Relaxed structures: amorphous Co39Fe38B13W10

A learned potential made each cell by melting and quenching, and DFT then relaxed it at 0 K.

A cell of the glass, with its volume free (13 B, 39 Co, 38 Fe and 10 W atoms), relaxed in r2SCAN:
100
Lattice="10.3562 0 0 0 10.3562 0 0 0 10.3562" pbc="T T T"
Co 10.096 4.309 0.084
Co 4.262 8.219 0.142
Fe 10.24 8.748 0.444
Co 5.933 6.622 0.52
Co 6.498 9.034 0.62
B 3.807 4.126 0.748
Co 7.588 5.004 0.683
Fe 1.934 5.301 0.74
Fe 2.394 9.43 0.739
Co 1.524 2.788 0.789
Co 0.609 0.629 0.934
Co 6.542 1.356 0.949
Fe 4.058 2.003 0.882
B 3.006 7.181 1.276
B 8.397 9.12 1.271
B 7.337 3.136 1.376
Co 9.317 2.473 1.529
Fe 9.443 6.078 1.524
Co 4.564 10.064 1.847
Fe 4.446 5.663 2.042
Fe 1.049 7.426 1.966
Fe 5.557 3.576 2.327
Co 4.988 7.915 2.346
Co 2.529 0.897 2.385
Fe 0.418 4.291 2.429
Co 2.946 3.506 2.537
B 0.994 9.526 2.506
Fe 9.519 0.204 2.655
Fe 9.158 8.097 2.801
W 7.047 9.889 2.844
Co 8.003 4.435 2.958
Co 2.36 5.945 3.015
W 7.067 6.767 2.954
Co 7.718 1.863 3.065
Co 5.088 1.41 3.201
Co 0.687 2.071 3.227
Fe 2.824 8.641 3.245
B 3.572 0.215 4.025
Fe 9.91 5.995 4.051
B 4.953 3.044 4.279
Fe 6.142 4.847 4.433
Fe 5.29 9.417 4.356
Co 1.519 0.199 4.535
Fe 9.41 3.383 4.451
Co 1.437 4.231 4.527
Fe 3.767 4.768 4.506
Co 4.572 6.996 4.518
Fe 0.319 8.616 4.488
Fe 2.871 2.312 4.597
Co 7.901 8.452 4.851
Fe 9.21 0.813 4.991
Fe 6.97 2.582 5.107
B 6.715 6.766 5.204
W 1.995 6.744 5.263
Co 4.687 1.123 5.525
Co 8.124 5.111 5.727
Fe 3.38 9.153 5.688
Fe 0.715 2.288 5.858
Co 7.125 0.237 5.951
Co 4.749 3.39 6.204
Co 9.906 6.952 6.211
Co 5.822 8.27 6.302
B 0.453 0.209 6.388
Fe 0.221 4.774 6.429
Co 9.306 9.179 6.549
Fe 5.331 5.832 6.695
B 5.985 1.779 6.841
Fe 8.872 2.985 6.9
W 2.754 4.661 6.938
Fe 1.372 8.741 6.919
W 2.486 0.99 6.987
Fe 7.713 7.069 7.195
Co 3.557 7.333 7.212
B 1.497 6.638 7.387
Co 5.194 10.223 7.393
Fe 6.699 3.681 7.494
Co 9.294 0.908 7.684
B 4.717 4.26 8.149
Co 4.476 2.117 8.228
Fe 0.941 3.05 8.231
W 7.563 9.362 8.27
Co 10.053 7.721 8.435
Fe 7.014 1.425 8.5
W 9.039 5.269 8.462
Fe 3.196 9.339 8.457
Fe 5.565 7.869 8.626
Co 1.219 5.385 8.829
Co 0.642 10.038 8.795
Fe 6.518 5.535 8.87
Co 2.991 3.539 9.325
W 3.913 5.861 9.519
Fe 2.388 1.173 9.588
Co 10.036 1.885 9.644
Fe 1.867 7.61 9.551
Fe 8.058 3.09 9.684
W 5.003 0.136 9.758
W 8.142 7.434 10.049
Fe 5.626 3.58 10.1
B 0.077 6.519 10.15
Co 8.457 0.246 10.322

A cell of the glass, with its volume free (13 B, 39 Co, 38 Fe and 10 W atoms), relaxed in r2SCAN:
100
Lattice="10.3561 0 0 0 10.3561 0 0 0 10.3561" pbc="T T T"
Co 5.79 1.45 0.279
Co 4.252 5.385 0.313
Fe 8.356 7.329 0.315
B 2.343 9.333 0.268
Co 3.312 2.978 0.424
Fe 4.486 9.866 0.479
Fe 7.714 3.301 0.569
Co 5.849 7.554 0.643
B 2.751 0.725 0.745
Co 3.46 7.737 0.942
Fe 0.541 0.183 1.062
Fe 9.631 5.118 1.115
W 0.641 7.952 1.103
Co 8.412 1.09 1.199
Co 10.23 2.848 1.195
Co 5.5 3.696 1.19
Fe 1.832 5.524 1.234
Co 6.693 9.872 1.663
Fe 6.977 5.507 1.758
Co 1.945 1.883 2.201
W 4.395 1.403 2.377
Co 3.349 4.194 2.414
Fe 2.53 9.732 2.412
Co 4.723 6.265 2.45
Fe 8.891 9.257 2.466
Co 6.733 2.115 2.555
Co 8.814 6.731 2.555
Co 4.676 8.834 2.751
Co 2.548 7.152 3.021
Co 6.851 7.786 2.995
Fe 10.026 1.337 3.08
Fe 8.679 3.903 3.051
Co 0.506 6.151 3.248
B 8.02 0.697 3.252
W 0.985 3.745 3.322
Co 0.621 8.918 3.588
W 5.502 4.234 3.678
Fe 3.19 2.677 4.189
Fe 6.465 9.987 4.192
Fe 7.628 5.663 4.443
Co 4.987 7.303 4.502
Co 4.016 0.141 4.553
Fe 3.098 5.407 4.636
Fe 9.283 7.666 4.64
Fe 1.595 0.739 4.67
Fe 5.388 2.03 4.7
Fe 7.698 2.323 4.705
Co 2.751 8.623 4.771
W 9.094 0.008 5.16
Co 9.957 2.605 5.177
Co 10.168 4.973 5.182
Co 1.239 6.946 5.332
B 6.231 3.777 5.666
Fe 7.099 7.789 5.734
Fe 1.742 3.364 5.808
B 5.559 0.537 6.029
Co 5.666 5.758 6.036
Fe 4.901 8.967 6.199
Co 4.174 3.84 6.263
Co 0.549 8.981 6.259
Co 8.03 4.256 6.389
Fe 3.649 1.558 6.579
Fe 3.501 7.054 6.614
B 8.889 8.513 6.572
Co 9.265 6.447 6.682
Co 2.732 9.784 6.869
Co 7.167 9.89 6.893
Fe 8.591 1.812 6.964
Fe 6.269 2.205 6.956
W 0.843 1.236 7.1
W 1.605 5.439 7.266
B 7.294 6.01 7.355
B 6.142 4.38 7.466
B 1.808 7.985 7.513
Fe 10.152 3.707 7.573
Fe 5.726 7.547 7.924
Fe 9.261 9.968 7.929
Co 5.221 0.223 8.106
Fe 2.497 3.088 8.099
Co 4.343 5.42 8.144
Co 7.951 7.787 8.294
Co 7.698 3.464 8.618
Fe 10.267 7.712 8.563
Fe 3.764 8.769 8.74
W 4.99 3.092 8.93
Fe 8.966 5.551 8.891
Fe 1.159 9.68 8.945
Fe 3.255 0.916 9.026
Fe 7.289 1.074 8.983
W 2.277 6.815 9.345
W 9.637 1.618 9.355
B 2.968 4.608 9.37
Fe 6.487 5.575 9.506
B 4.571 6.966 9.52
Co 6.588 9.276 9.633
Fe 0.956 4.31 9.674
B 9.377 3.758 9.766
Co 1.471 1.884 9.994
B 0.206 6.284 10.069
Co 8.994 9.526 10.235

A cell of the glass, with its volume free (13 B, 39 Co, 38 Fe and 10 W atoms), relaxed in r2SCAN:
100
Lattice="10.3337 0 0 0 10.3337 0 0 0 10.3337" pbc="T T T"
B 0.982 8.304 0.012
B 6.957 2.022 0.24
Co 7.75 5.325 0.197
Fe 2.816 1.864 0.446
Fe 6.298 0.051 0.627
Fe 8.968 1.009 0.634
Fe 2.058 4.135 0.59
W 4.006 5.769 0.601
Fe 3.969 10.151 0.556
B 4.12 3.42 0.763
Co 6.173 3.757 0.929
Fe 1.206 6.486 0.965
B 0.289 2.797 1.106
Fe 7.061 7.805 1.091
Fe 1.052 0.561 1.418
Fe 9.842 8.762 1.432
Fe 9.166 6.217 1.67
Fe 4.566 8.139 1.707
B 7.981 9.666 1.656
Co 8.613 3.575 1.78
Fe 2.168 8.635 1.835
Co 4.962 1.881 1.975
Co 7.359 1.635 2.281
Co 6.382 5.888 2.279
Fe 2.34 2.835 2.527
Co 0.518 4.48 2.518
Co 4.331 4.274 2.635
B 4.412 6.365 2.803
Co 10.215 1.915 2.959
Fe 2.424 5.775 2.974
Fe 6.362 9.86 2.976
W 3.634 0.166 3.223
Co 8.195 7.829 3.174
W 0.465 7.345 3.394
Co 8.854 10.281 3.354
W 6.47 3.733 3.617
Co 8.802 5.102 3.65
Co 1.042 9.806 3.663
B 4.148 2.507 3.78
Fe 5.685 7.773 3.764
W 3.153 8.119 4.298
Fe 5.989 1.431 4.424
Fe 1.889 1.674 4.44
Fe 8.344 2.285 4.391
Fe 2.614 4.085 4.732
B 9.525 8.923 4.746
Fe 4.578 5.611 4.75
Co 6.944 6.072 4.755
Fe 0.149 3.328 4.907
Co 0.695 5.567 5.023
B 4.012 1.369 5.135
Fe 9.16 6.962 5.264
Co 7.358 8.703 5.261
Co 5.082 9.718 5.309
Fe 10.087 0.557 5.41
Co 4.955 3.31 5.592
Fe 1.007 8.434 5.811
Co 2.682 10.302 5.832
Fe 8.516 4.616 5.928
Fe 7.66 0.533 6.102
Co 5.161 7.436 6.092
Fe 2.522 6.47 6.207
B 9.145 2.307 6.276
Co 3.065 2.543 6.628
Co 7.107 2.848 6.585
B 3.721 4.676 6.617
Co 0.942 1.984 6.78
Fe 7.465 6.82 6.88
Co 5.806 5.043 6.963
W 5.203 1.124 7.085
Co 1.652 4.364 7.069
W 9.207 8.835 7.229
Fe 10.196 6.166 7.318
W 3.755 8.988 7.647
Fe 6.48 9.131 7.557
Co 1.1 10.167 7.57
Co 9.827 3.574 7.727
Fe 9.198 1.094 7.989
B 5.677 7.127 7.968
Co 3.819 6.365 8.157
Co 8.177 5.033 8.289
Co 1.329 7.909 8.273
Fe 3.092 1.12 8.434
Co 7.062 0.987 8.769
Fe 6.468 3.398 8.798
W 3.786 3.822 8.818
Fe 1.676 5.58 9.029
B 5.125 10.254 9.029
Co 7.457 7.274 9.075
W 0.789 2.028 9.389
Co 5.803 5.611 9.356
Co 10.147 9.738 9.505
Co 8.572 2.998 9.741
Fe 9.668 7.094 9.653
Fe 5.299 8.206 9.712
Co 5.027 1.861 9.827
Co 7.981 9.346 9.756
Co 2.033 9.915 9.761
Fe 2.987 7.788 10.008
Co 10.119 4.665 10.231

A cell of the glass, with its volume free (13 B, 39 Co, 38 Fe and 10 W atoms), relaxed in r2SCAN:
100
Lattice="10.3546 0 0 0 10.3546 0 0 0 10.3546" pbc="T T T"
Fe 1.733 5.522 0.045
W 1.932 2.621 0.113
Co 3.138 0.379 0.194
Co 8.415 3.124 0.452
Co 7.673 0.949 0.746
Fe 6.121 3.385 0.842
W 7.606 5.397 0.804
B 3.762 6.29 0.845
Co 2.913 8.168 0.809
B 10.319 3.511 0.937
Fe 5.789 7.676 0.977
Co 8.471 7.689 1.113
Co 3.557 4.237 1.172
Fe 9.434 9.957 1.279
Fe 10.102 5.587 1.432
Co 5.36 1.249 1.465
Fe 0.473 7.914 1.487
W 1.529 0.235 1.951
Fe 5.305 5.504 2.114
Fe 6.846 9.66 2.163
Fe 1.401 3.786 2.312
Fe 2.041 6.187 2.341
Fe 9.9 2.015 2.351
W 4.134 9.627 2.442
Fe 3.284 2.032 2.459
Co 7.374 2.195 2.693
Co 8.896 4.152 2.706
B 8.489 0.531 2.928
Fe 7.245 6.799 2.94
Co 4.091 7.205 2.926
B 6.892 4.495 3.006
Co 5.068 3.391 3.078
Co 1.869 8.481 3.274
Fe 8.83 8.807 3.438
Co 9.927 6.696 3.582
Co 10.316 0.181 3.927
Fe 5.349 1.176 3.851
Co 3.158 4.649 3.854
Fe 1.431 2.259 4.218
Fe 6.16 8.664 4.191
Fe 0.316 4.479 4.324
Fe 2.654 0.25 4.457
Co 7.455 0.5 4.742
Co 9.143 2.434 4.701
Co 6.789 3.203 4.651
Fe 8.255 5.111 4.707
W 5.576 5.675 4.743
Fe 1.794 6.475 4.702
Co 8.097 7.495 5.239
W 3.732 8.209 5.177
Fe 0.746 8.715 5.281
Co 4.89 0.064 5.727
W 4.346 3.346 5.757
B 0.362 2.742 5.96
Fe 1.821 4.175 6.122
Fe 8.871 9.536 6.1
Fe 0.403 0.66 6.321
B 7.958 3.541 6.252
Co 3.39 5.804 6.328
Fe 10.095 6.568 6.268
Co 2.417 1.89 6.466
B 6.349 4.127 6.45
Fe 6.02 7.875 6.474
Fe 6.411 1.946 6.555
Fe 2.54 9.821 6.748
Co 9.681 4.266 6.789
Fe 7.663 5.839 6.854
Co 8.711 1.808 7.067
Co 1.936 7.45 7.093
B 3.987 7.593 7.381
B 4.599 9.242 7.397
W 5.323 5.657 7.627
W 6.754 10.016 7.557
Co 8.534 7.99 7.825
Fe 0.366 8.886 7.853
W 4.226 1.067 8.041
Co 1.162 5.468 8.04
Fe 0.631 2.696 8.069
B 9.222 5.784 8.214
Co 5.451 3.3 8.304
Fe 3.062 3.944 8.364
Fe 7.64 4.112 8.541
Co 1.651 0.696 8.632
Co 9.208 0.163 8.695
Co 5.401 7.939 8.903
Co 3.078 8.958 8.865
B 8.959 2.38 8.99
Fe 6.909 1.606 9.096
Fe 3.354 6.488 9.075
Co 7.319 6.665 9.192
B 1.589 7.51 9.319
Co 9.975 4.305 9.466
Co 10.07 6.898 9.616
B 9.434 8.725 9.813
Fe 7.467 9.171 9.888
Co 4.35 2.431 10.096
Co 5.282 5.37 10.051
Co 0.975 9.418 10.085
Fe 5.271 9.974 10.124
Co 10.204 1.488 10.307
